Relaxed structures from a DFT study of Ag on Ni's site in Ni (Fm-3m)

They can include metastable forms and reference structures, such as a clean host or a free molecule. Learned potentials proposed many of the starting structures, and made any amorphous part.

The perfect supercell (Ni108, net moment 70.9 μB), relaxed in RPBE:
108
Lattice="0 -10.6589 0 -10.6589 0 0 0 0 -10.6589" pbc="T T T"
Ni -7.106 -8.882 -8.882
Ni -3.553 -8.882 -8.882
Ni 0 -8.882 -8.882
Ni -8.882 -7.106 -8.882
Ni -5.329 -7.106 -8.882
Ni -1.776 -7.106 -8.882
Ni -7.106 -5.329 -8.882
Ni -3.553 -5.329 -8.882
Ni 0 -5.329 -8.882
Ni -8.882 -3.553 -8.882
Ni -5.329 -3.553 -8.882
Ni -1.776 -3.553 -8.882
Ni -7.106 -1.776 -8.882
Ni -3.553 -1.776 -8.882
Ni 0 -1.776 -8.882
Ni -8.882 0 -8.882
Ni -5.329 0 -8.882
Ni -1.776 0 -8.882
Ni -8.882 -8.882 -7.106
Ni -5.329 -8.882 -7.106
Ni -1.776 -8.882 -7.106
Ni -7.106 -7.106 -7.106
Ni -3.553 -7.106 -7.106
Ni 0 -7.106 -7.106
Ni -8.882 -5.329 -7.106
Ni -5.329 -5.329 -7.106
Ni -1.776 -5.329 -7.106
Ni -7.106 -3.553 -7.106
Ni -3.553 -3.553 -7.106
Ni 0 -3.553 -7.106
Ni -8.882 -1.776 -7.106
Ni -5.329 -1.776 -7.106
Ni -1.776 -1.776 -7.106
Ni -7.106 0 -7.106
Ni -3.553 0 -7.106
Ni 0 0 -7.106
Ni -7.106 -8.882 -5.329
Ni -3.553 -8.882 -5.329
Ni 0 -8.882 -5.329
Ni -8.882 -7.106 -5.329
Ni -5.329 -7.106 -5.329
Ni -1.776 -7.106 -5.329
Ni -7.106 -5.329 -5.329
Ni -3.553 -5.329 -5.329
Ni 0 -5.329 -5.329
Ni -8.882 -3.553 -5.329
Ni -5.329 -3.553 -5.329
Ni -1.776 -3.553 -5.329
Ni -7.106 -1.776 -5.329
Ni -3.553 -1.776 -5.329
Ni 0 -1.776 -5.329
Ni -8.882 0 -5.329
Ni -5.329 0 -5.329
Ni -1.776 0 -5.329
Ni -8.882 -8.882 -3.553
Ni -5.329 -8.882 -3.553
Ni -1.776 -8.882 -3.553
Ni -7.106 -7.106 -3.553
Ni -3.553 -7.106 -3.553
Ni 0 -7.106 -3.553
Ni -8.882 -5.329 -3.553
Ni -5.329 -5.329 -3.553
Ni -1.776 -5.329 -3.553
Ni -7.106 -3.553 -3.553
Ni -3.553 -3.553 -3.553
Ni 0 -3.553 -3.553
Ni -8.882 -1.776 -3.553
Ni -5.329 -1.776 -3.553
Ni -1.776 -1.776 -3.553
Ni -7.106 0 -3.553
Ni -3.553 0 -3.553
Ni 0 0 -3.553
Ni -7.106 -8.882 -1.776
Ni -3.553 -8.882 -1.776
Ni 0 -8.882 -1.776
Ni -8.882 -7.106 -1.776
Ni -5.329 -7.106 -1.776
Ni -1.776 -7.106 -1.776
Ni -7.106 -5.329 -1.776
Ni -3.553 -5.329 -1.776
Ni 0 -5.329 -1.776
Ni -8.882 -3.553 -1.776
Ni -5.329 -3.553 -1.776
Ni -1.776 -3.553 -1.776
Ni -7.106 -1.776 -1.776
Ni -3.553 -1.776 -1.776
Ni 0 -1.776 -1.776
Ni -8.882 0 -1.776
Ni -5.329 0 -1.776
Ni -1.776 0 -1.776
Ni -8.882 -8.882 0
Ni -5.329 -8.882 0
Ni -1.776 -8.882 0
Ni -7.106 -7.106 0
Ni -3.553 -7.106 0
Ni 0 -7.106 0
Ni -8.882 -5.329 0
Ni -5.329 -5.329 0
Ni -1.776 -5.329 0
Ni -7.106 -3.553 0
Ni -3.553 -3.553 0
Ni 0 -3.553 0
Ni -8.882 -1.776 0
Ni -5.329 -1.776 0
Ni -1.776 -1.776 0
Ni -7.106 0 0
Ni -3.553 0 0
Ni 0 0 0

A periodic cell (AgNi107, net moment 69.8 μB), relaxed in RPBE:
108
Lattice="0 -10.6589 0 -10.6589 0 0 0 0 -10.6589" pbc="T T T"
Ni -7.112 -8.882 -8.882
Ni -3.547 -8.882 -8.882
Ag 0 -8.882 -8.882
Ni -8.829 -7.052 -8.882
Ni -5.329 -7.106 -8.882
Ni -1.83 -7.052 -8.882
Ni -7.091 -5.314 -8.882
Ni -3.568 -5.314 -8.882
Ni 0 -5.335 -8.882
Ni -8.882 -3.553 -8.882
Ni -5.329 -3.553 -8.882
Ni -1.777 -3.553 -8.882
Ni -7.091 -1.792 -8.882
Ni -3.568 -1.792 -8.882
Ni 0 -1.771 -8.882
Ni -8.829 -0.054 -8.882
Ni -1.83 -0.054 -8.882
Ni -5.329 0 -8.882
Ni -8.829 -8.882 -7.052
Ni -5.329 -8.882 -7.106
Ni -1.83 -8.882 -7.052
Ni -7.095 -7.099 -7.099
Ni -3.564 -7.099 -7.099
Ni 0 -7.052 -7.052
Ni -8.875 -5.319 -7.099
Ni -5.329 -5.326 -7.102
Ni -1.784 -5.319 -7.099
Ni -7.102 -3.553 -7.102
Ni -3.557 -3.553 -7.102
Ni 0 -3.553 -7.106
Ni -8.875 -1.787 -7.099
Ni -5.329 -1.78 -7.102
Ni -1.784 -1.787 -7.099
Ni 0 -0.054 -7.052
Ni -7.095 -0.007 -7.099
Ni -3.564 -0.007 -7.099
Ni -7.091 -8.882 -5.314
Ni -3.568 -8.882 -5.314
Ni 0 -8.882 -5.335
Ni -8.875 -7.099 -5.319
Ni -5.329 -7.102 -5.326
Ni -1.784 -7.099 -5.319
Ni -7.103 -5.326 -5.326
Ni -3.556 -5.326 -5.326
Ni 0 -5.314 -5.314
Ni -8.878 -3.553 -5.326
Ni -5.329 -3.553 -5.327
Ni -1.781 -3.553 -5.326
Ni -7.103 -1.78 -5.326
Ni -3.556 -1.78 -5.326
Ni 0 -1.792 -5.314
Ni -8.875 -0.007 -5.319
Ni -5.329 -0.004 -5.326
Ni -1.784 -0.007 -5.319
Ni -8.882 -8.882 -3.553
Ni -5.329 -8.882 -3.553
Ni -1.777 -8.882 -3.553
Ni -7.102 -7.102 -3.553
Ni -3.557 -7.102 -3.553
Ni 0 -7.106 -3.553
Ni -8.878 -5.326 -3.553
Ni -5.329 -5.327 -3.553
Ni -1.781 -5.326 -3.553
Ni -7.103 -3.553 -3.553
Ni -3.556 -3.553 -3.553
Ni 0 -3.553 -3.553
Ni -8.878 -1.78 -3.553
Ni -5.329 -1.779 -3.553
Ni -1.781 -1.78 -3.553
Ni -7.102 -0.004 -3.553
Ni -3.557 -0.004 -3.553
Ni 0 0 -3.553
Ni -7.091 -8.882 -1.792
Ni -3.568 -8.882 -1.792
Ni 0 -8.882 -1.771
Ni -8.875 -7.099 -1.787
Ni -5.329 -7.102 -1.78
Ni -1.784 -7.099 -1.787
Ni -7.103 -5.326 -1.78
Ni -3.556 -5.326 -1.78
Ni 0 -5.314 -1.792
Ni -8.878 -3.553 -1.78
Ni -5.329 -3.553 -1.779
Ni -1.781 -3.553 -1.78
Ni -7.103 -1.78 -1.78
Ni -3.556 -1.78 -1.78
Ni 0 -1.792 -1.792
Ni -8.875 -0.007 -1.787
Ni -5.329 -0.004 -1.78
Ni -1.784 -0.007 -1.787
Ni -8.829 -8.882 -0.054
Ni -1.83 -8.882 -0.054
Ni 0 -7.052 -0.054
Ni 0 -0.054 -0.054
Ni -5.329 -8.882 0
Ni -7.095 -7.099 -0.007
Ni -3.564 -7.099 -0.007
Ni -8.875 -5.319 -0.007
Ni -5.329 -5.326 -0.004
Ni -1.784 -5.319 -0.007
Ni -7.102 -3.553 -0.004
Ni -3.557 -3.553 -0.004
Ni 0 -3.553 0
Ni -8.875 -1.787 -0.007
Ni -5.329 -1.78 -0.004
Ni -1.784 -1.787 -0.007
Ni -7.095 -0.007 -0.007
Ni -3.564 -0.007 -0.007

The perfect supercell (Ni108, net moment 67.5 μB), relaxed in PBEsol:
108
Lattice="0 -10.388 0 -10.388 0 0 0 0 -10.388" pbc="T T T"
Ni -6.925 -8.657 -8.657
Ni -3.463 -8.657 -8.657
Ni 0 -8.657 -8.657
Ni -8.657 -6.925 -8.657
Ni -5.194 -6.925 -8.657
Ni -1.731 -6.925 -8.657
Ni -6.925 -5.194 -8.657
Ni -3.463 -5.194 -8.657
Ni 0 -5.194 -8.657
Ni -8.657 -3.463 -8.657
Ni -5.194 -3.463 -8.657
Ni -1.731 -3.463 -8.657
Ni -6.925 -1.731 -8.657
Ni -3.463 -1.731 -8.657
Ni 0 -1.731 -8.657
Ni -8.657 0 -8.657
Ni -5.194 0 -8.657
Ni -1.731 0 -8.657
Ni -8.657 -8.657 -6.925
Ni -5.194 -8.657 -6.925
Ni -1.731 -8.657 -6.925
Ni -6.925 -6.925 -6.925
Ni -3.463 -6.925 -6.925
Ni 0 -6.925 -6.925
Ni -8.657 -5.194 -6.925
Ni -5.194 -5.194 -6.925
Ni -1.731 -5.194 -6.925
Ni -6.925 -3.463 -6.925
Ni -3.463 -3.463 -6.925
Ni 0 -3.463 -6.925
Ni -8.657 -1.731 -6.925
Ni -5.194 -1.731 -6.925
Ni -1.731 -1.731 -6.925
Ni -6.925 0 -6.925
Ni -3.463 0 -6.925
Ni 0 0 -6.925
Ni -6.925 -8.657 -5.194
Ni -3.463 -8.657 -5.194
Ni 0 -8.657 -5.194
Ni -8.657 -6.925 -5.194
Ni -5.194 -6.925 -5.194
Ni -1.731 -6.925 -5.194
Ni -6.925 -5.194 -5.194
Ni -3.463 -5.194 -5.194
Ni 0 -5.194 -5.194
Ni -8.657 -3.463 -5.194
Ni -5.194 -3.463 -5.194
Ni -1.731 -3.463 -5.194
Ni -6.925 -1.731 -5.194
Ni -3.463 -1.731 -5.194
Ni 0 -1.731 -5.194
Ni -8.657 0 -5.194
Ni -5.194 0 -5.194
Ni -1.731 0 -5.194
Ni -8.657 -8.657 -3.463
Ni -5.194 -8.657 -3.463
Ni -1.731 -8.657 -3.463
Ni -6.925 -6.925 -3.463
Ni -3.463 -6.925 -3.463
Ni 0 -6.925 -3.463
Ni -8.657 -5.194 -3.463
Ni -5.194 -5.194 -3.463
Ni -1.731 -5.194 -3.463
Ni -6.925 -3.463 -3.463
Ni -3.463 -3.463 -3.463
Ni 0 -3.463 -3.463
Ni -8.657 -1.731 -3.463
Ni -5.194 -1.731 -3.463
Ni -1.731 -1.731 -3.463
Ni -6.925 0 -3.463
Ni -3.463 0 -3.463
Ni 0 0 -3.463
Ni -6.925 -8.657 -1.731
Ni -3.463 -8.657 -1.731
Ni 0 -8.657 -1.731
Ni -8.657 -6.925 -1.731
Ni -5.194 -6.925 -1.731
Ni -1.731 -6.925 -1.731
Ni -6.925 -5.194 -1.731
Ni -3.463 -5.194 -1.731
Ni 0 -5.194 -1.731
Ni -8.657 -3.463 -1.731
Ni -5.194 -3.463 -1.731
Ni -1.731 -3.463 -1.731
Ni -6.925 -1.731 -1.731
Ni -3.463 -1.731 -1.731
Ni 0 -1.731 -1.731
Ni -8.657 0 -1.731
Ni -5.194 0 -1.731
Ni -1.731 0 -1.731
Ni -8.657 -8.657 0
Ni -5.194 -8.657 0
Ni -1.731 -8.657 0
Ni -6.925 -6.925 0
Ni -3.463 -6.925 0
Ni 0 -6.925 0
Ni -8.657 -5.194 0
Ni -5.194 -5.194 0
Ni -1.731 -5.194 0
Ni -6.925 -3.463 0
Ni -3.463 -3.463 0
Ni 0 -3.463 0
Ni -8.657 -1.731 0
Ni -5.194 -1.731 0
Ni -1.731 -1.731 0
Ni -6.925 0 0
Ni -3.463 0 0
Ni 0 0 0

A periodic cell (AgNi107, net moment 66.3 μB), relaxed in PBEsol:
108
Lattice="0 -10.388 0 -10.388 0 0 0 0 -10.388" pbc="T T T"
Ni -6.93 -8.657 -8.657
Ni -3.458 -8.657 -8.657
Ag 0 -8.657 -8.657
Ni -8.607 -6.876 -8.657
Ni -5.194 -6.925 -8.657
Ni -1.781 -6.876 -8.657
Ni -6.911 -5.18 -8.657
Ni -3.477 -5.18 -8.657
Ni 0 -5.198 -8.657
Ni -8.656 -3.463 -8.657
Ni -5.194 -3.463 -8.657
Ni -1.732 -3.463 -8.657
Ni -6.911 -1.746 -8.657
Ni -3.477 -1.746 -8.657
Ni 0 -1.727 -8.657
Ni -8.607 -0.05 -8.657
Ni -5.194 0 -8.657
Ni -1.781 -0.05 -8.657
Ni -8.607 -8.657 -6.876
Ni -5.194 -8.657 -6.925
Ni -1.781 -8.657 -6.876
Ni -6.915 -6.919 -6.919
Ni -3.473 -6.919 -6.919
Ni 0 -6.876 -6.876
Ni -8.65 -5.184 -6.919
Ni -5.194 -5.191 -6.921
Ni -1.738 -5.184 -6.919
Ni -6.922 -3.463 -6.921
Ni -3.466 -3.463 -6.921
Ni 0 -3.463 -6.925
Ni -8.65 -1.741 -6.919
Ni -5.194 -1.735 -6.921
Ni -1.738 -1.741 -6.919
Ni -6.915 -0.007 -6.919
Ni -3.473 -0.007 -6.919
Ni 0 -0.05 -6.876
Ni -6.911 -8.657 -5.18
Ni -3.477 -8.657 -5.18
Ni 0 -8.657 -5.198
Ni -8.65 -6.919 -5.184
Ni -5.194 -6.921 -5.191
Ni -1.738 -6.919 -5.184
Ni -6.922 -5.191 -5.191
Ni -3.466 -5.191 -5.191
Ni 0 -5.18 -5.18
Ni -8.652 -3.463 -5.191
Ni -5.194 -3.463 -5.191
Ni -1.736 -3.463 -5.191
Ni -6.922 -1.734 -5.191
Ni -3.466 -1.734 -5.191
Ni 0 -1.746 -5.18
Ni -8.65 -0.007 -5.184
Ni -5.194 -0.004 -5.191
Ni -1.738 -0.007 -5.184
Ni -8.656 -8.657 -3.463
Ni -5.194 -8.657 -3.463
Ni -1.732 -8.657 -3.463
Ni -6.922 -6.921 -3.463
Ni -3.466 -6.921 -3.463
Ni 0 -6.925 -3.463
Ni -8.652 -5.191 -3.463
Ni -5.194 -5.191 -3.463
Ni -1.736 -5.191 -3.463
Ni -6.923 -3.463 -3.463
Ni -3.465 -3.463 -3.463
Ni 0 -3.463 -3.463
Ni -8.652 -1.735 -3.463
Ni -5.194 -1.734 -3.463
Ni -1.736 -1.735 -3.463
Ni -6.922 -0.004 -3.463
Ni -3.466 -0.004 -3.463
Ni 0 0 -3.463
Ni -6.911 -8.657 -1.746
Ni -3.477 -8.657 -1.746
Ni 0 -8.657 -1.727
Ni -8.65 -6.919 -1.741
Ni -5.194 -6.921 -1.735
Ni -1.738 -6.919 -1.741
Ni -6.922 -5.191 -1.734
Ni -3.466 -5.191 -1.734
Ni 0 -5.18 -1.746
Ni -8.652 -3.463 -1.735
Ni -5.194 -3.463 -1.734
Ni -1.736 -3.463 -1.735
Ni -6.922 -1.734 -1.734
Ni -3.466 -1.734 -1.734
Ni 0 -1.746 -1.746
Ni -8.65 -0.007 -1.741
Ni -5.194 -0.004 -1.735
Ni -1.738 -0.007 -1.741
Ni -8.607 -8.657 -0.05
Ni -5.194 -8.657 0
Ni -1.781 -8.657 -0.05
Ni -6.915 -6.919 -0.007
Ni -3.473 -6.919 -0.007
Ni 0 -6.876 -0.05
Ni -8.65 -5.184 -0.007
Ni -5.194 -5.191 -0.004
Ni -1.738 -5.184 -0.007
Ni -6.922 -3.463 -0.004
Ni -3.466 -3.463 -0.004
Ni 0 -3.463 0
Ni -8.65 -1.741 -0.007
Ni -5.194 -1.735 -0.004
Ni -1.738 -1.741 -0.007
Ni -6.915 -0.007 -0.007
Ni -3.473 -0.007 -0.007
Ni 0 -0.05 -0.05
